Relaxed point defects in CaLa2Te4 (I-42d)

Each is one defect in a periodic cell, named by the atoms that it adds and removes. Nearby atoms may have rearranged, and its site needn't be the most stable one. Unless it was free, the lattice is the bulk crystal's, which may come from another functional.

One Te vacancy (Ca8La16Te31, charge +2), relaxed in r2SCAN+rVV10:
55
Lattice="-9.598 9.598 0 9.598 9.598 0 0 9.598 -9.7342" pbc="T T T"
Ca 0.008 19.174 -9.703
Te -3.046 19.919 -9.253
Te -6.545 18.506 -9.179
Te 3.083 18.461 -9.233
Te 6.528 19.917 -9.229
La -5.83 21.613 -8.665
La 3.572 21.577 -8.554
La -3.59 16.81 -8.538
La 6.008 16.809 -8.534
Te -3.081 13.685 -7.802
Te -6.507 15.082 -7.811
Te 3.091 15.082 -7.817
Te -3.032 23.293 -7.815
Ca -0.023 14.564 -7.368
Ca 0.007 24.058 -7.259
Te -0.572 8.262 -6.775
Te -0.716 17.532 -6.795
Te 0.665 20.951 -6.768
La -2.542 10.839 -6.075
La 2.409 17.973 -6.089
La -2.451 20.437 -6.074
La -7.075 17.802 -6.046
Te 3.705 11.327 -5.56
Te -5.558 11.3 -5.383
Te -4.021 17.484 -5.354
Te 5.529 17.46 -5.398
Ca -4.782 14.385 -4.878
Ca 4.76 14.373 -4.89
Te -1.629 13.627 -4.463
Te 7.861 13.695 -4.361
Te -7.883 15.065 -4.356
Te 1.713 15.086 -4.373
La -1.19 7.23 -3.675
La -1.184 16.774 -3.655
La -8.428 11.981 -3.594
La 1.194 11.991 -3.509
Te 1.73 8.863 -2.953
Te -1.721 10.336 -2.957
Te -1.742 19.911 -2.959
Te 1.722 18.46 -2.942
Ca -4.794 9.577 -2.444
Ca 4.793 9.566 -2.393
Te -5.499 12.695 -2.016
Te 4.11 12.656 -1.962
Te -4.069 16.09 -1.954
Te -4.086 6.518 -1.943
La -2.384 13.189 -1.252
La -2.387 3.578 -1.196
La 2.414 6.014 -1.212
La 2.419 15.611 -1.218
Te -0.698 6.507 -0.516
Te 0.715 12.675 -0.483
Te -0.712 16.078 -0.477
Te 0.701 2.951 -0.226
Ca -0.026 19.1 -0.196

One Te vacancy (Ca8La16Te31, charge +1, atomic moments summing to 0.3 μB), loosely relaxed in r2SCAN+rVV10:
55
Lattice="-9.598 9.598 0 9.598 9.598 0 0 9.598 -9.7342" pbc="T T T"
Ca 0.002 19.185 -9.704
Te -6.554 18.513 -9.184
Te 3.078 18.474 -9.233
Te -3.057 19.913 -9.244
Te 6.533 19.912 -9.224
La -5.857 21.61 -8.626
La -3.592 16.805 -8.532
La 6.012 16.806 -8.526
La 3.583 21.584 -8.546
Te -3.079 13.694 -7.813
Te -6.515 15.094 -7.811
Te 3.085 15.082 -7.812
Te -3.038 23.294 -7.814
Ca -0.017 14.455 -7.322
Ca 0.004 24.046 -7.271
Te -0.607 8.15 -6.794
Te -0.713 17.489 -6.802
Te 0.673 20.946 -6.773
La -2.405 10.858 -6.071
La -7.117 17.855 -6.051
La 2.405 17.976 -6.091
La -2.457 20.429 -6.075
Te 3.835 11.324 -5.505
Te -5.511 11.307 -5.389
Te -4.046 17.476 -5.361
Te 5.53 17.478 -5.399
Ca -4.787 14.38 -4.867
Ca 4.77 14.379 -4.886
Te -1.702 13.682 -4.397
Te 7.867 13.699 -4.361
Te -7.878 15.076 -4.358
Te 1.715 15.095 -4.377
La -1.189 7.226 -3.672
La -1.2 16.775 -3.661
La -8.414 11.983 -3.614
La 1.152 11.987 -3.636
Te 1.726 8.87 -2.95
Te -1.739 19.907 -2.955
Te -1.731 10.315 -2.939
Te 1.725 18.47 -2.942
Ca -4.794 9.586 -2.45
Ca 4.789 9.586 -2.405
Te -5.512 12.691 -1.985
Te 4.091 12.661 -1.957
Te -4.085 6.526 -1.94
Te -4.08 16.119 -1.934
La -2.374 13.186 -1.255
La 2.404 6.007 -1.206
La 7.206 13.174 -1.207
La 2.413 15.602 -1.223
Te -0.701 6.507 -0.502
Te 0.721 12.665 -0.524
Te -0.71 16.088 -0.49
Te 0.701 2.977 -0.284
Ca -0.025 19.119 -0.178

One Ca vacancy (Ca7La16Te32, charge -2), relaxed in r2SCAN+rVV10:
55
Lattice="-9.598 9.598 0 9.598 9.598 0 0 9.598 -9.7342" pbc="T T T"
Te -6.508 18.459 -9.257
Te 6.511 19.925 -9.261
Te 3.053 18.469 -9.244
Te -3.048 19.923 -9.239
La -3.614 16.818 -8.532
La 6.059 16.827 -8.545
La -6.068 21.555 -8.549
La 3.617 21.568 -8.535
Te -3.068 13.706 -7.811
Te -6.532 15.086 -7.812
Te 3.085 15.107 -7.803
Te -3.091 23.283 -7.801
Ca 0.015 14.384 -7.306
Ca -0.01 24.007 -7.329
Te -0.71 7.854 -6.759
Te 0.714 11.342 -6.768
Te -0.709 17.458 -6.767
Te 0.711 20.932 -6.783
La -2.374 10.794 -6.154
La -7.223 17.994 -6.149
La 2.403 17.969 -6.088
La -2.4 20.414 -6.089
Te -5.484 11.329 -5.375
Te 4.097 11.332 -5.384
Te -4.113 17.467 -5.391
Te 5.506 17.465 -5.399
Ca -4.801 14.399 -4.87
Ca 4.796 14.398 -4.867
Te -1.727 13.704 -4.364
Te 7.868 13.686 -4.354
Te -7.867 15.091 -4.361
Te 1.734 15.108 -4.353
La -1.217 7.196 -3.658
La 1.224 11.996 -3.653
La -8.399 11.971 -3.595
La -1.192 16.82 -3.593
Te 1.739 8.878 -2.965
Te -1.737 10.317 -2.968
Te 1.749 18.477 -2.98
Te -1.742 19.915 -2.984
Ca -4.806 9.586 -2.432
Ca 4.82 9.612 -2.43
Te -4.095 6.508 -1.946
Te -5.483 12.665 -1.925
Te 4.096 12.688 -1.93
Te -4.111 16.127 -1.942
La 2.377 5.98 -1.21
La 7.239 13.125 -1.197
La -2.377 13.211 -1.21
La 2.363 15.659 -1.198
Te 0.729 3.088 -0.495
Te -0.717 6.549 -0.497
Te 0.716 12.65 -0.508
Te -0.726 16.107 -0.481
Ca -0.004 9.599 -0.002

One La vacancy (Ca8La15Te32, charge -3), loosely relaxed in r2SCAN+rVV10:
55
Lattice="-9.598 9.598 0 9.598 9.598 0 0 9.598 -9.7342" pbc="T T T"
Ca 0.105 9.646 -9.678
Te -6.442 18.508 -9.251
Te 3.088 18.509 -9.255
Te -2.956 19.87 -9.244
Te 6.551 19.888 -9.247
La -3.583 16.821 -8.533
La 6.015 16.766 -8.508
La 3.572 21.597 -8.528
Te -3.053 13.702 -7.8
Te -6.517 15.089 -7.791
Te 3.144 15.089 -7.788
Te -2.975 23.317 -7.801
Ca 0.103 14.353 -7.354
Ca 0.025 24.006 -7.276
Te -0.682 7.875 -6.78
Te 0.651 11.319 -6.763
Te -0.697 17.425 -6.776
Te 0.675 20.91 -6.793
La -2.416 10.79 -6.094
La 2.415 17.942 -6.125
La -7.162 18.087 -6.149
La -2.502 20.451 -6.131
Te -5.53 11.294 -5.409
Te -4.093 17.43 -5.4
Te 5.522 17.459 -5.379
Te 4.045 11.297 -5.339
Ca 4.758 14.345 -5.022
Ca -4.833 14.35 -4.789
Te 7.853 13.705 -4.353
Te -7.886 15.132 -4.368
Te -1.747 13.687 -4.313
Te 1.727 15.099 -4.335
La -1.194 7.197 -3.658
La 1.186 11.984 -3.666
La -1.208 16.794 -3.653
La -8.396 12.008 -3.635
Te -1.764 10.294 -2.963
Te 1.724 18.485 -2.974
Te -1.753 19.903 -2.995
Te 1.703 8.866 -2.94
Ca 4.772 9.64 -2.514
Ca -4.837 9.646 -2.296
Te -5.56 12.697 -1.954
Te -4.074 6.537 -1.943
Te 4.076 12.697 -1.9
Te -4.098 16.158 -1.925
La 2.43 5.906 -1.158
La -2.506 13.138 -1.177
La 7.192 13.198 -1.222
La 2.415 15.648 -1.185
Te 0.657 3.074 -0.553
Te -0.69 6.521 -0.516
Te 0.672 12.685 -0.531
Te -0.696 16.173 -0.513
Ca 0.029 9.582 -0.032

One interstitial Te atom (Ca8La16Te33, charge -2), loosely relaxed in r2SCAN+rVV10:
57
Lattice="-9.598 9.598 0 9.598 9.598 0 0 9.598 -9.7342" pbc="T T T"
Ca -0.03 9.59 -9.625
Te -6.623 18.447 -9.133
Te 3.114 18.488 -9.096
Te -3.146 19.894 -9.114
Te 6.568 19.927 -9.137
La 3.522 12.015 -8.499
La 6.031 16.746 -8.49
La -3.665 16.826 -8.519
La 3.632 21.554 -8.501
Te -3.098 13.776 -7.84
Te -6.542 15.003 -7.833
Te 3.101 15.151 -7.822
Te -3.153 23.22 -7.816
Ca -0.074 14.725 -7.619
Ca 0.014 23.69 -7.609
Te 8.837 16.852 -7.05
Te 0.691 11.983 -7.033
Te -0.754 17.569 -6.786
Te 0.706 20.833 -6.8
La -2.405 11.115 -6.013
La -7.202 17.639 -5.998
La 2.409 17.956 -6.035
La -2.458 20.417 -6.037
Te 4.04 11.265 -5.392
Te -4.088 17.421 -5.356
Te 5.493 17.478 -5.382
Te -5.538 11.334 -5.333
Te 0.011 9.59 -5.122
Ca 4.766 14.378 -4.91
Ca -4.825 14.382 -4.76
Te 7.828 13.661 -4.369
Te 1.729 15.12 -4.363
Te -1.747 13.74 -4.298
Te -7.903 15.035 -4.304
La -1.363 7.226 -3.754
La 1.32 11.961 -3.719
La -1.228 16.805 -3.684
La 1.178 21.563 -3.683
Te 1.667 18.47 -2.912
Te -1.722 19.906 -2.919
Te 2.041 8.834 -2.683
Te -2.094 10.357 -2.717
Ca -4.96 9.569 -2.258
Ca 4.914 9.606 -2.225
Te -4.17 6.512 -1.914
Te -5.566 12.682 -1.888
Te 4.112 12.655 -1.906
Te -4.093 16.098 -1.902
La 2.402 6.026 -1.206
La -2.46 13.149 -1.209
La 7.183 13.216 -1.237
La 2.359 15.561 -1.237
Te 0.663 3.115 -0.65
Te -0.769 6.605 -0.591
Te 0.714 12.592 -0.586
Te -0.718 16.06 -0.64
Ca -0.014 9.592 -0.005

One interstitial Te atom (Ca8La16Te33, charge -1, atomic moments summing to 0.6 μB), loosely relaxed in r2SCAN+rVV10:
57
Lattice="-9.598 9.598 0 9.598 9.598 0 0 9.598 -9.7342" pbc="T T T"
Ca -0.07 19.2 -9.636
Te -6.583 18.446 -9.28
Te 6.508 19.932 -9.221
Te 3.127 18.461 -9.084
Te -3.158 19.893 -9.089
La 3.555 11.985 -8.531
La -3.602 16.769 -8.538
La 5.975 16.769 -8.54
La 3.624 21.55 -8.494
Te -6.527 15.028 -7.854
Te -3.094 13.683 -7.801
Te 3.054 15.09 -7.807
Te -3.136 23.259 -7.807
Ca -0.068 14.547 -7.432
Ca -0.025 23.902 -7.405
Te 0.631 11.636 -7.169
Te 8.772 17.232 -7.084
Te -0.736 17.525 -6.79
Te 0.685 20.892 -6.801
La -7.071 17.74 -6.212
La -2.331 10.831 -6.047
La 2.388 17.972 -6.045
La -2.443 20.428 -6.037
Te -5.502 11.302 -5.354
Te 4.009 11.251 -5.377
Te -4.065 17.416 -5.372
Te 5.466 17.44 -5.381
Ca 4.776 14.364 -4.917
Te 0.315 9.566 -4.815
Ca -4.801 14.356 -4.804
Te 7.858 13.688 -4.384
Te 1.737 15.145 -4.381
Te -7.889 15.171 -4.363
Te -1.704 13.659 -4.344
La -1.366 7.226 -3.715
La -1.248 16.772 -3.69
La 1.217 21.622 -3.712
La 1.334 12.107 -3.581
Te 1.613 18.49 -2.954
Te -1.729 19.912 -2.943
Te -2.111 10.314 -2.698
Te 1.883 8.925 -2.393
Ca -4.99 9.554 -2.367
Ca 4.878 9.618 -2.355
Te -4.158 6.502 -1.931
Te -5.551 12.685 -1.918
Te 4.099 12.678 -1.9
Te -4.136 16.101 -1.945
La 2.362 5.973 -1.19
La -2.447 13.155 -1.209
La 7.181 13.216 -1.236
La 2.355 15.596 -1.227
Te 0.677 3.128 -0.677
Te -0.742 16.07 -0.632
Te -0.783 6.55 -0.529
Te 0.692 12.655 -0.483
Ca 9.532 9.603 -0.042

One interstitial Ca atom (Ca9La16Te32, charge +2), relaxed in r2SCAN+rVV10:
57
Lattice="-9.598 9.598 0 9.598 9.598 0 0 9.598 -9.7342" pbc="T T T"
Ca 0.01 19.185 -9.672
Te 6.502 19.871 -9.351
Te 3.08 18.464 -9.267
Te -6.53 18.483 -9.203
Te -3.06 19.955 -9.197
La 3.565 21.592 -8.663
La -3.531 16.818 -8.569
La 5.958 16.794 -8.557
La 3.548 11.972 -8.333
Te -3.094 13.665 -7.899
Te -6.568 15.131 -7.928
Te 3.077 15.118 -7.83
Te -3.089 23.331 -7.693
Ca 0.009 14.42 -7.43
Ca 0.041 23.996 -7.221
Te -0.696 7.855 -6.832
Te 0.72 11.312 -6.814
Te -0.697 17.478 -6.824
Te 0.714 20.925 -6.823
La -2.32 10.655 -6.332
La 2.38 8.418 -6.076
La 2.401 17.938 -6.116
La -2.374 20.418 -6.079
Te -5.563 11.332 -5.564
Ca -4.924 14.672 -5.433
Te 5.521 17.494 -5.409
Te -4.059 17.556 -5.439
Te 4.111 11.299 -5.287
Ca 4.817 14.418 -4.846
Te -1.553 13.818 -4.562
Te 7.913 13.687 -4.367
Te -7.833 15.101 -4.393
Te 1.771 15.129 -4.402
La -1.208 7.179 -3.685
La 1.223 12.016 -3.678
La -1.181 16.847 -3.675
La 1.18 21.596 -3.653
Ca -3.742 12.296 -3.629
Te 1.745 18.505 -2.966
Te -1.718 19.918 -2.958
Te 1.683 8.896 -2.945
Te -1.761 10.288 -2.946
Ca 4.798 9.555 -2.464
Ca -4.869 9.428 -2.106
Te -4.074 6.48 -1.957
Te 4.08 12.684 -1.987
Te -4.08 15.99 -2.026
Te -5.65 12.601 -1.61
La 7.182 13.185 -1.27
La 2.383 15.62 -1.287
La 2.386 6.022 -1.233
La -2.271 13.321 -0.911
Te 0.653 3.093 -0.512
Te -0.71 6.548 -0.539
Te 0.74 12.666 -0.531
Te -0.7 16.153 -0.509
Ca 0.023 19.21 -0.079

One interstitial Ca atom (Ca9La16Te32, charge +1, atomic moments summing to 0.5 μB), relaxed in r2SCAN+rVV10:
57
Lattice="-9.598 9.598 0 9.598 9.598 0 0 9.598 -9.7342" pbc="T T T"
Ca 0.003 19.191 -9.704
Te 3.069 18.467 -9.265
Te 6.491 19.88 -9.349
Te -6.54 18.483 -9.21
Te -3.063 19.959 -9.213
La -3.531 16.821 -8.567
La 5.973 16.8 -8.563
La 3.591 21.584 -8.636
La 3.529 11.974 -8.35
Te -3.09 13.675 -7.898
Te -6.57 15.126 -7.925
Te 3.069 15.12 -7.837
Te -3.098 23.324 -7.679
Ca 0.003 14.411 -7.424
Ca 0.038 23.98 -7.227
Te -0.691 7.802 -6.849
Te 0.703 11.302 -6.803
Te -0.691 17.482 -6.829
Te 0.707 20.92 -6.833
La -2.355 10.548 -6.269
La 2.365 8.418 -6.082
La 2.402 17.95 -6.117
La -2.38 20.416 -6.091
Te -5.571 11.355 -5.531
Ca -4.913 14.665 -5.425
Te 5.494 17.454 -5.412
Te -4.067 17.562 -5.446
Te 4.107 11.306 -5.297
Ca 4.825 14.402 -4.843
Te -1.534 13.872 -4.547
Te 7.921 13.681 -4.363
Te -7.822 15.099 -4.388
Te 1.79 15.133 -4.401
La -1.188 7.192 -3.696
La 1.204 12.018 -3.675
La -1.169 16.868 -3.674
La 1.192 21.596 -3.658
Ca -3.673 12.297 -3.631
Te -1.737 10.264 -2.971
Te 1.752 18.504 -2.958
Te -1.719 19.932 -2.963
Te 1.706 8.898 -2.949
Ca 4.802 9.571 -2.449
Ca -4.856 9.448 -2.117
Te -4.074 6.484 -1.954
Te 4.076 12.683 -1.982
Te -4.088 16.022 -2.028
Te -5.645 12.599 -1.633
La 7.18 13.191 -1.265
La 2.385 15.604 -1.285
La 2.389 6.022 -1.23
La -2.312 13.357 -0.918
Te 0.651 3.089 -0.512
Te -0.709 6.55 -0.536
Te 0.719 12.673 -0.536
Te -0.694 16.161 -0.523
Ca 0.002 19.211 -0.054

One interstitial La atom (Ca8La17Te32, charge +3), loosely relaxed in r2SCAN+rVV10:
57
Lattice="-9.598 9.598 0 9.598 9.598 0 0 9.598 -9.7342" pbc="T T T"
Ca -0.042 28.69 -9.678
Te 3.079 18.4 -9.204
Te -3.069 19.837 -9.158
Te 6.515 19.92 -9.209
Te -6.531 18.469 -9.144
Ca -0.04 14.106 -8.752
La 3.587 11.959 -8.488
La -3.576 16.749 -8.462
La 6.03 16.826 -8.481
La 3.573 21.499 -8.507
Te 2.767 15.022 -7.759
Te -2.88 13.68 -7.74
Te -6.413 15.01 -7.664
Te -3.232 23.309 -7.681
Ca -0.012 23.965 -7.257
Te 0.646 20.799 -6.893
Te -0.684 7.925 -6.807
Te 0.644 11.441 -6.807
Te -0.715 17.388 -6.71
La 2.401 17.994 -6.058
La -2.415 10.729 -6.041
La -0.003 14.438 -6.007
La -7.154 17.904 -6.04
La -2.471 20.38 -6.042
Te -5.479 11.3 -5.385
Te 5.448 17.405 -5.365
Te 4.021 11.274 -5.335
Te -4.074 17.427 -5.311
Ca 4.823 14.316 -4.806
Ca -4.858 14.39 -4.767
Te 7.892 13.629 -4.389
Te -7.925 15.082 -4.368
Te -1.918 13.605 -3.969
Te 1.907 15.126 -3.95
La 1.274 21.511 -3.886
La -1.286 7.172 -3.766
La 1.253 11.84 -3.452
La -1.291 16.885 -3.411
Te 1.731 8.796 -2.926
Te -1.726 10.254 -2.888
Te 1.707 18.465 -2.906
Te -1.781 19.915 -2.935
Ca 4.779 9.544 -2.42
Ca -4.811 9.561 -2.386
Te -4.114 6.479 -1.884
Te 4.056 12.605 -1.887
Te -5.472 12.654 -1.9
Te -4.086 16.103 -1.842
La 2.443 6 -1.303
La 7.091 13.081 -1.348
Te 0.794 2.722 -0.896
La -2.435 13.077 -0.943
La 2.45 15.642 -0.937
Te -0.743 6.665 -0.714
Te 0.73 12.678 -0.431
Te -0.721 16.039 -0.385
Ca 0.026 9.605 -0.001

One interstitial La atom (Ca8La17Te32, charge +2, atomic moments summing to 0.6 μB), loosely relaxed in r2SCAN+rVV10:
57
Lattice="-9.598 9.598 0 9.598 9.598 0 0 9.598 -9.7342" pbc="T T T"
Ca -0.052 28.666 -9.659
Te 3.084 18.412 -9.197
Te -6.539 18.473 -9.152
Te -3.082 19.855 -9.161
Te 6.524 19.911 -9.189
Ca -0.02 13.903 -8.701
La -3.562 16.764 -8.459
La 6.018 16.824 -8.473
La 3.581 21.517 -8.508
La -5.997 21.555 -8.498
Te -2.931 13.665 -7.763
Te 2.74 15.01 -7.761
Te -6.425 15.028 -7.682
Te -3.229 23.321 -7.676
Ca -0.01 23.991 -7.278
Te 0.659 20.849 -6.913
Te -0.696 7.913 -6.766
Te 0.648 11.453 -6.759
Te -0.746 17.576 -6.716
La 2.404 17.985 -6.055
La -2.405 10.726 -6.013
La -0.169 14.612 -6.044
La -7.172 17.933 -6.034
La -2.454 20.38 -6.029
Te -5.475 11.302 -5.393
Te 4.031 11.276 -5.346
Te -4.094 17.423 -5.322
Te 5.461 17.4 -5.347
Ca 4.826 14.313 -4.792
Ca -4.862 14.399 -4.77
Te 7.905 13.639 -4.387
Te -7.917 15.094 -4.362
Te -1.967 13.553 -3.967
Te 1.914 15.1 -3.999
La 1.288 21.516 -3.909
La -1.255 7.16 -3.697
La 1.233 11.896 -3.514
La -1.247 16.802 -3.504
Te 1.729 8.827 -2.916
Te -1.725 10.217 -2.864
Te 1.727 18.468 -2.926
Te -1.772 19.876 -2.938
Ca 4.785 9.543 -2.415
Ca -4.808 9.56 -2.371
Te -4.103 6.476 -1.872
Te 4.07 12.597 -1.888
Te -5.457 12.661 -1.902
Te -4.079 16.119 -1.837
La 7.11 13.052 -1.355
La 2.454 6.017 -1.293
La 2.438 15.633 -0.982
Te 0.836 2.647 -0.917
La -2.425 13.093 -0.946
Te -0.71 6.587 -0.617
Te 0.739 12.675 -0.454
Te -0.73 16.047 -0.389
Ca 0.02 9.599 -0.009

Te in place of one Ca atom (Ca7La16Te33, charge +2), relaxed in r2SCAN+rVV10:
56
Lattice="-9.598 9.598 0 9.598 9.598 0 0 9.598 -9.7342" pbc="T T T"
Ca 0.002 19.182 -9.728
Te -6.612 18.535 -9.254
Te -3.118 19.856 -9.253
Te -0.169 9.744 -9.183
Te 3.219 18.558 -9.249
Te 6.526 19.789 -9.227
La -3.539 16.742 -8.506
La 6.002 16.687 -8.503
La -5.961 21.601 -8.542
La 3.48 21.688 -8.483
Te 3.049 15.106 -7.871
Te -3.067 13.616 -7.824
Te -6.516 15.176 -7.805
Te -3.06 23.229 -7.819
Ca -0.004 14.405 -7.318
Ca 0.005 24.001 -7.325
Te -0.695 7.884 -6.77
Te 0.821 11.282 -6.806
Te -0.688 17.478 -6.826
Te 0.691 20.916 -6.832
La -7.129 17.952 -6.054
La 2.43 17.97 -6.113
La -2.411 20.395 -6.107
La -2.454 10.808 -6.022
Te -5.522 11.327 -5.386
Te 4.03 11.349 -5.359
Te -4.053 17.465 -5.389
Te 5.53 17.462 -5.383
Ca -4.799 14.395 -4.855
Ca 4.792 14.406 -4.848
Te -1.704 13.677 -4.367
Te 7.876 13.696 -4.392
Te -7.886 15.107 -4.356
Te 1.722 15.092 -4.39
La -1.162 16.824 -3.663
La 1.156 21.559 -3.68
La -1.198 7.177 -3.596
La 1.17 12.035 -3.548
Te 1.732 18.474 -3.019
Te -1.767 19.924 -2.974
Te 1.699 8.907 -2.936
Te -1.729 10.302 -2.919
Ca 4.8 9.597 -2.531
Ca -4.844 9.602 -2.445
Te -4.022 16.13 -1.952
Te -4.078 6.539 -1.924
Te -5.593 12.702 -1.94
Te 4.054 12.657 -1.886
La 2.495 6.125 -1.272
La -2.47 13.137 -1.253
La 7.133 13.192 -1.277
La 2.404 15.665 -1.244
Te 0.576 2.895 -0.456
Te -0.632 6.415 -0.511
Te 0.642 12.75 -0.491
Te -0.66 16.224 -0.455

Te in place of one Ca atom (Ca7La16Te33, charge -2), relaxed in r2SCAN+rVV10:
56
Lattice="-9.598 9.598 0 9.598 9.598 0 0 9.598 -9.7342" pbc="T T T"
Te 5.888 19.613 -9.383
Te -3.056 19.885 -9.276
Te -1.03 10.495 -9.235
Te -6.516 18.483 -9.23
Te 2.893 18.46 -9.17
La -3.608 16.788 -8.557
La 6.055 16.604 -8.478
La -5.978 21.56 -8.546
La 3.463 21.635 -8.51
Te -3.098 13.65 -7.845
Te -6.541 15.124 -7.805
Te 3.123 15.084 -7.778
Te -3.027 23.181 -7.778
Ca 0.03 14.394 -7.341
Ca 0.015 23.992 -7.276
Te -0.704 17.434 -6.761
Te 0.709 20.923 -6.759
Te -0.697 7.787 -6.691
Te 0.897 11.425 -6.622
La -2.271 10.768 -6.306
La -7.208 17.986 -6.131
La -2.375 20.365 -6.12
La 2.403 17.944 -6.035
Te -5.439 11.292 -5.435
Te 4.177 11.34 -5.354
Te -4.095 17.425 -5.417
Te 5.528 17.445 -5.4
Ca -4.77 14.352 -4.848
Ca 4.842 14.388 -4.769
Te -1.694 13.693 -4.397
Te -7.82 15.105 -4.354
Te 7.905 13.653 -4.301
Te 1.764 15.113 -4.331
La -1.222 7.169 -3.612
La -8.336 11.992 -3.623
La 1.284 12.026 -3.567
La -1.166 16.78 -3.59
Te -1.722 19.872 -3.053
Te 1.742 8.892 -2.963
Te -1.718 10.32 -3.023
Te 1.748 18.506 -2.938
Ca 4.824 9.593 -2.691
Ca -4.773 9.578 -2.487
Te -5.419 12.644 -1.964
Te -4.08 16.13 -1.954
Te -4.096 6.522 -1.94
Te 4.117 12.706 -1.891
La -2.358 13.184 -1.253
La 2.437 6.075 -1.226
La 2.374 15.704 -1.189
La 7.352 12.947 -1.128
Te 0.945 3.302 -0.553
Te -0.714 6.54 -0.487
Te 0.699 12.669 -0.467
Te -0.733 16.077 -0.466
Ca -0.059 9.601 -0.075

Te in place of one Ca atom (Ca7La16Te33, charge -4), loosely relaxed in r2SCAN+rVV10:
56
Lattice="-9.598 9.598 0 9.598 9.598 0 0 9.598 -9.7342" pbc="T T T"
Ca -0.036 19.352 -9.526
Te -6.371 18.272 -9.24
Te 3.008 18.563 -9.248
Te 6.34 19.786 -9.181
Te -3.12 19.932 -9.24
La 2.996 11.804 -8.775
La -3.531 16.767 -8.581
La 6.125 16.706 -8.519
La 3.608 21.582 -8.507
Te -3.004 13.646 -7.85
Te -6.514 15.035 -7.771
Te 3.201 15.097 -7.836
Te -2.937 23.288 -7.727
Ca 0.059 14.426 -7.18
Ca 0.055 23.981 -7.146
Te -0.68 7.849 -6.761
Te 0.602 11.361 -6.651
Te -0.704 17.449 -6.735
Te 0.717 20.93 -6.654
La 2.434 17.9 -6.167
La -2.451 20.44 -6.168
La -2.435 10.759 -6.128
La -7.186 17.942 -6.147
Te 4.021 11.332 -5.541
Te -5.496 11.294 -5.371
Te -4.119 17.372 -5.434
Te 5.525 17.42 -5.419
Ca 4.84 14.322 -4.889
Ca -4.866 14.348 -4.819
Te 1.762 15.035 -4.392
Te -1.78 13.68 -4.332
Te -7.891 15.063 -4.279
Te 7.866 13.605 -4.204
La -1.277 7.178 -3.666
La 1.229 12.009 -3.618
La -1.178 16.738 -3.591
La -8.462 11.847 -3.235
Te -1.918 19.752 -3.17
Te 1.729 8.944 -3.056
Te 1.849 18.32 -3.134
Te -1.75 10.316 -2.991
Ca -4.788 9.546 -2.478
Ca 4.762 9.579 -2.503
Te -4.114 6.493 -1.977
Te -5.484 12.6 -1.917
Te 4.165 12.637 -1.926
Te -4.085 16.108 -1.929
La 2.393 6.359 -1.221
La -2.404 13.15 -1.158
La 2.405 15.598 -1.203
La 7.436 12.655 -1.068
Te -0.787 6.954 -0.572
Te 0.323 0.835 -0.474
Te 0.732 12.668 -0.485
Te -0.704 16.047 -0.502
Te 0.77 3.987 -0.421

Te in place of one Ca atom (Ca7La16Te33, charge -1, atomic moments summing to 0.6 μB), relaxed in r2SCAN+rVV10:
56
Lattice="-9.598 9.598 0 9.598 9.598 0 0 9.598 -9.7342" pbc="T T T"
Te -0.945 10.542 -9.303
Te -3.042 19.883 -9.259
Te -6.498 18.47 -9.25
Te 2.961 18.476 -9.196
Te 5.952 19.594 -9.231
La -5.954 21.56 -8.596
La 6.044 16.558 -8.454
La -3.603 16.788 -8.54
La 3.478 21.646 -8.519
Te -3.078 13.631 -7.836
Te -6.53 15.12 -7.804
Te 3.12 15.076 -7.79
Te -3.029 23.146 -7.764
Ca 0.035 14.42 -7.344
Ca 0.01 24.005 -7.282
Te 0.879 11.372 -6.757
Te -0.703 17.447 -6.753
Te 0.701 20.918 -6.775
Te -0.707 7.828 -6.707
La -2.345 10.75 -6.198
La -7.196 17.958 -6.147
La -2.381 20.358 -6.094
La 2.406 17.948 -6.048
Te -5.466 11.295 -5.43
Te 4.085 11.326 -5.378
Te -4.086 17.444 -5.391
Te 5.513 17.433 -5.375
Ca -4.766 14.364 -4.849
Ca 4.827 14.372 -4.765
Te -1.684 13.687 -4.397
Te -7.82 15.11 -4.365
Te 7.912 13.656 -4.34
Te 1.752 15.104 -4.346
La -1.22 7.168 -3.625
La -8.328 11.993 -3.642
La 1.228 12.024 -3.597
La -1.171 16.79 -3.575
Te 1.716 8.9 -2.984
Te -1.727 10.318 -3.005
Te -1.773 19.895 -2.965
Te 1.73 18.496 -2.949
Ca 4.78 9.587 -2.614
Ca -4.789 9.558 -2.461
Te -5.405 12.646 -1.994
Te -4.082 6.5 -1.932
Te 4.123 12.68 -1.899
Te -4.061 16.137 -1.939
La -2.242 3.469 -1.16
La 2.454 6.092 -1.244
La -2.353 13.184 -1.244
La 2.373 15.684 -1.195
Te 0.957 3.328 -0.593
Te -0.698 6.554 -0.482
Te 0.712 12.652 -0.496
Te -0.73 16.071 -0.451
Ca -0.038 9.603 -0.052
